Relaxed surfaces of LiAgF4 (I4/mcm)

Miller indices refer to the conventional cell with roughly a = 5.2 Å, c = 9.7 Å. A slab's termination, or an adsorbate's site, needn't be the most stable one. Unless it was free, the lattice is the bulk crystal's, which may come from another functional.

A (100) slab (8 Ag, 32 F and 8 Li atoms), relaxed in r2SCAN+rVV10 with the first 16 atoms held:
48
Lattice="5.2462 0 0 0 9.9672 0 0 0 24.2339" pbc="T T F"
Ag 0 0 10.805
Li 2.623 2.492 10.805
Ag 0 4.984 10.805
Li 2.623 7.475 10.805
F 4.264 1.34 11.788
F 0.982 3.644 11.788
F 0.982 6.324 11.788
F 4.264 8.627 11.788
F 1.641 1.34 12.446
F 3.605 3.644 12.446
F 3.605 6.324 12.446
F 1.641 8.627 12.446
Ag 2.623 0 13.428
Li 0 2.492 13.428
Ag 2.623 4.984 13.428
Li 0 7.475 13.428
F 1.261 1.328 7.293
F 3.985 3.656 7.293
F 3.985 6.312 7.293
F 1.261 8.639 7.293
Ag 2.404 0 8.076
Ag 2.842 4.984 8.076
Li 0 2.492 8.374
Li 0 7.475 8.374
F 3.581 1.308 8.913
F 1.665 3.675 8.913
F 1.665 6.292 8.913
F 3.581 8.659 8.913
F 1.003 1.374 9.896
F 4.243 3.61 9.896
F 4.243 6.358 9.896
F 1.003 8.593 9.896
F 3.626 1.374 14.337
F 1.62 3.61 14.337
F 1.62 6.358 14.337
F 3.626 8.593 14.337
F 0.958 1.308 15.32
F 4.288 3.675 15.32
F 4.288 6.292 15.32
F 0.958 8.659 15.32
Li 2.623 2.492 15.859
Li 2.623 7.475 15.859
Ag 5.027 0 16.158
Ag 0.219 4.984 16.158
F 3.884 1.328 16.941
F 1.362 3.656 16.941
F 1.362 6.312 16.941
F 3.884 8.639 16.941

A (110) slab (12 Ag, 48 F and 12 Li atoms), relaxed in r2SCAN+rVV10 with the first 28 atoms held:
72
Lattice="7.4193 0 0 0 9.9672 0 0 0 25.5289" pbc="T T F"
Li 0 2.492 10.91
Li 3.71 2.492 10.91
Li 0 7.475 10.91
Li 3.71 7.475 10.91
F 1.855 1.34 11.375
F 5.564 3.644 11.375
F 5.564 6.324 11.375
F 1.855 8.627 11.375
Ag 1.855 0 12.764
Ag 5.564 0 12.764
F 4.175 1.34 12.764
F 6.954 1.34 12.764
F 0.466 3.644 12.764
F 3.244 3.644 12.764
Ag 1.855 4.984 12.764
Ag 5.564 4.984 12.764
F 0.466 6.324 12.764
F 3.244 6.324 12.764
F 4.175 8.627 12.764
F 6.954 8.627 12.764
F 1.855 1.34 14.154
F 5.564 3.644 14.154
F 5.564 6.324 14.154
F 1.855 8.627 14.154
Li 0 2.492 14.619
Li 3.71 2.492 14.619
Li 0 7.475 14.619
Li 3.71 7.475 14.619
F 5.944 1.333 7.502
F 1.475 3.65 7.502
F 1.475 6.317 7.502
F 5.944 8.634 7.502
Li 0 2.492 7.714
Li 0 7.475 7.714
Ag 5.869 0 8.898
F 0.77 1.337 8.937
F 6.65 3.646 8.937
Ag 1.55 4.984 8.898
F 6.65 6.321 8.937
F 0.77 8.63 8.937
Ag 2.144 0 9.129
Ag 5.275 4.984 9.129
F 3.51 1.302 9.278
F 3.909 3.682 9.278
F 3.909 6.285 9.278
F 3.51 8.666 9.278
F 5.879 1.312 10.329
F 1.541 3.671 10.329
F 1.541 6.296 10.329
F 5.879 8.655 10.329
F 5.879 1.312 15.2
F 1.541 3.671 15.2
F 1.541 6.296 15.2
F 5.879 8.655 15.2
F 3.51 1.302 16.251
F 3.909 3.682 16.251
F 3.909 6.285 16.251
F 3.51 8.666 16.251
Ag 2.144 0 16.4
Ag 5.275 4.984 16.4
Ag 5.869 0 16.631
F 0.77 1.337 16.592
F 6.65 3.646 16.592
Ag 1.55 4.984 16.631
F 6.65 6.321 16.592
F 0.77 8.63 16.592
Li 0 2.492 17.815
Li 0 7.475 17.815
F 5.944 1.333 18.027
F 1.475 3.65 18.027
F 1.475 6.317 18.027
F 5.944 8.634 18.027

A (112) slab (8 Ag, 32 F and 8 Li atoms), relaxed in r2SCAN+rVV10 with the first 22 atoms held:
48
Lattice="6.2127 0 0 0 7.4193 0 0 0 27.1561" pbc="T T F"
F 5.813 0.466 11.29
F 5.813 3.244 11.29
F 2.58 5.564 11.776
Li 3.782 0 12.09
Ag 0.675 1.855 12.09
Li 3.782 3.71 12.09
Ag 0.675 5.564 12.09
F 4.983 5.564 12.404
F 1.75 0.466 12.89
F 1.75 3.244 12.89
F 4.427 1.855 13.151
F 0.921 5.564 14.005
F 3.598 4.175 14.266
F 3.598 6.954 14.266
F 0.364 1.855 14.752
Li 1.566 0 15.066
Ag 4.673 1.855 15.066
Li 1.566 3.71 15.066
Ag 4.673 5.564 15.066
F 2.768 1.855 15.38
F 5.748 4.175 15.866
F 5.748 6.954 15.866
F 2.773 1.855 7.214
F 1.556 4.194 8.387
F 1.556 6.935 8.387
F 4.96 1.855 8.773
Ag 2.741 5.564 9.013
Ag 3.025 1.855 9.067
Li 6.081 0.254 9.3
Li 6.081 3.455 9.3
F 1.101 1.855 9.474
F 3.98 4.221 9.638
F 3.98 6.908 9.638
F 0.354 5.564 10.202
F 3.243 1.855 11.008
F 2.105 5.564 16.148
F 4.994 1.855 16.954
F 1.368 0.511 17.518
F 1.368 3.199 17.518
F 4.247 5.564 17.682
Li 5.48 3.964 17.856
Li 5.48 7.165 17.856
Ag 2.607 1.855 18.143
Ag 2.323 5.564 18.089
F 0.388 5.564 18.383
F 3.792 0.484 18.769
F 3.792 3.225 18.769
F 2.575 5.564 19.942

A (111) slab (12 Ag, 48 F and 12 Li atoms), relaxed in r2SCAN+rVV10 with the first 32 atoms held:
72
Lattice="7.4193 0 0 -3.7096 10.6352 0 0 0 26.6302" pbc="T T F"
F 0.466 5.28 11.175
F 3.244 5.28 11.175
F 5.564 2.283 11.542
Li 0 1.041 11.577
Li 3.71 1.041 11.577
F 1.855 10.435 11.611
F -0.466 7.438 11.979
F 4.175 7.438 11.979
F 1.855 1.958 12.415
Ag -1.855 8.694 12.446
Ag 1.855 8.694 12.446
F 5.564 4.795 12.477
F -3.244 9.95 12.913
F -0.466 9.95 12.913
F 1.855 4.47 13.35
Li 0 5.712 13.315
Li 3.71 5.712 13.315
F 1.855 6.954 13.28
F -0.466 1.474 13.717
F 4.175 1.474 13.717
Ag 1.855 2.73 14.184
Ag 5.564 2.73 14.184
F -1.855 6.629 14.153
F 1.855 9.466 14.215
F -0.466 3.986 14.652
F 4.175 3.986 14.652
F 1.855 0.989 15.019
F -1.855 9.141 15.088
Li 0 10.383 15.053
Li 3.71 10.383 15.053
F 0.466 6.144 15.455
F 3.244 6.144 15.455
F -1.947 9.35 7.135
F 1.324 1.207 8.043
F 3.075 8.425 8.488
Li -0.244 2.049 8.637
F 0.391 8.091 8.646
Ag -2.154 10.087 8.841
F 5.709 3.26 8.921
Ag 1.592 9.555 8.953
F 6.503 0.412 9.19
F 3.861 0.043 9.544
F -1.997 8.334 9.768
F -1.887 5.794 9.853
Li -0.458 7.098 10.02
Li 3.834 7.229 10.021
F 0.469 2.742 10.3
F 3.238 2.754 10.331
F 1.421 0.167 10.651
Ag 5.572 4.032 10.679
F 1.931 7.825 10.731
Ag 1.862 4.003 10.767
F 1.778 3.599 15.899
Ag 1.847 7.421 15.863
F 5.998 0.622 15.979
Ag -1.862 7.392 15.952
F 0.472 8.67 16.299
F 3.241 8.682 16.33
Li -0.124 4.195 16.61
Li 4.167 4.326 16.61
F -1.822 5.63 16.778
F 5.707 3.09 16.862
F 3.559 0.746 17.087
F 0.916 0.376 17.44
Ag 2.118 1.868 17.677
F -2 8.164 17.709
Ag 5.864 1.337 17.789
F 3.319 3.333 17.985
Li 3.953 9.375 17.994
F 0.635 2.999 18.142
F 2.385 10.217 18.587
F 5.657 2.074 19.495

A (001) slab (6 Ag, 24 F and 6 Li atoms), relaxed in r2SCAN+rVV10 with the first 14 atoms held:
36
Lattice="5.2462 0 0 0 5.2462 0 0 0 29.3509" pbc="T T F"
Li 0 0 12.184
Li 2.623 2.623 12.184
F 1.641 0.982 13.335
F 4.264 1.641 13.335
F 0.982 3.605 13.335
F 3.605 4.264 13.335
Ag 2.623 0 14.675
Ag 0 2.623 14.675
F 1.641 0.982 16.015
F 4.264 1.641 16.015
F 0.982 3.605 16.015
F 3.605 4.264 16.015
Li 0 0 17.167
Li 2.623 2.623 17.167
Li 0 0 7.873
F 3.65 0.924 8.341
F 0.924 1.596 8.341
F 4.323 3.65 8.341
F 1.596 4.323 8.341
Ag 2.623 0 9.683
Ag 0 2.623 9.683
F 3.617 0.968 11.024
F 0.968 1.63 11.024
F 4.278 3.617 11.024
F 1.63 4.278 11.024
F 3.617 0.968 18.327
F 0.968 1.63 18.327
F 4.278 3.617 18.327
F 1.63 4.278 18.327
Ag 2.623 0 19.668
Ag 0 2.623 19.668
F 3.65 0.924 21.01
F 0.924 1.596 21.01
F 4.323 3.65 21.01
F 1.596 4.323 21.01
Li 0 0 21.478

A (100) slab (12 Ag, 48 F and 12 Li atoms), relaxed in r2SCAN+rVV10 with the first 32 atoms held:
72
Lattice="5.2462 0 0 0 9.9672 0 0 0 29.4801" pbc="T T F"
F 4.264 1.34 11.788
F 0.982 3.644 11.788
F 0.982 6.324 11.788
F 4.264 8.627 11.788
F 1.641 1.34 12.446
F 3.605 3.644 12.446
F 3.605 6.324 12.446
F 1.641 8.627 12.446
Ag 2.623 0 13.428
Li 0 2.492 13.428
Ag 2.623 4.984 13.428
Li 0 7.475 13.428
F 3.605 1.34 14.411
F 1.641 3.644 14.411
F 1.641 6.324 14.411
F 3.605 8.627 14.411
F 0.982 1.34 15.069
F 4.264 3.644 15.069
F 4.264 6.324 15.069
F 0.982 8.627 15.069
Ag 0 0 16.052
Li 2.623 2.492 16.052
Ag 0 4.984 16.052
Li 2.623 7.475 16.052
F 4.264 1.34 17.034
F 0.982 3.644 17.034
F 0.982 6.324 17.034
F 4.264 8.627 17.034
F 1.641 1.34 17.692
F 3.605 3.644 17.692
F 3.605 6.324 17.692
F 1.641 8.627 17.692
F 1.256 1.329 7.301
F 3.99 3.654 7.301
F 3.99 6.313 7.301
F 1.256 8.638 7.301
Ag 2.395 0 8.087
Ag 2.851 4.984 8.087
Li 0 2.492 8.385
Li 0 7.475 8.385
F 3.567 1.31 8.929
F 1.679 3.673 8.929
F 1.679 6.294 8.929
F 3.567 8.657 8.929
F 0.995 1.374 9.902
F 4.251 3.61 9.902
F 4.251 6.358 9.902
F 0.995 8.593 9.902
Ag 0.002 0 10.824
Li 2.623 2.492 10.758
Ag 5.244 4.984 10.824
Li 2.623 7.475 10.758
Ag 2.625 0 18.656
Li 0 2.492 18.722
Ag 2.621 4.984 18.656
Li 0 7.475 18.722
F 3.618 1.374 19.578
F 1.628 3.61 19.578
F 1.628 6.358 19.578
F 3.618 8.593 19.578
F 0.944 1.31 20.551
F 4.302 3.673 20.551
F 4.302 6.294 20.551
F 0.944 8.657 20.551
Li 2.623 2.492 21.095
Li 2.623 7.475 21.095
Ag 5.018 0 21.393
Ag 0.228 4.984 21.393
F 3.879 1.329 22.179
F 1.367 3.654 22.179
F 1.367 6.313 22.179
F 3.879 8.638 22.179
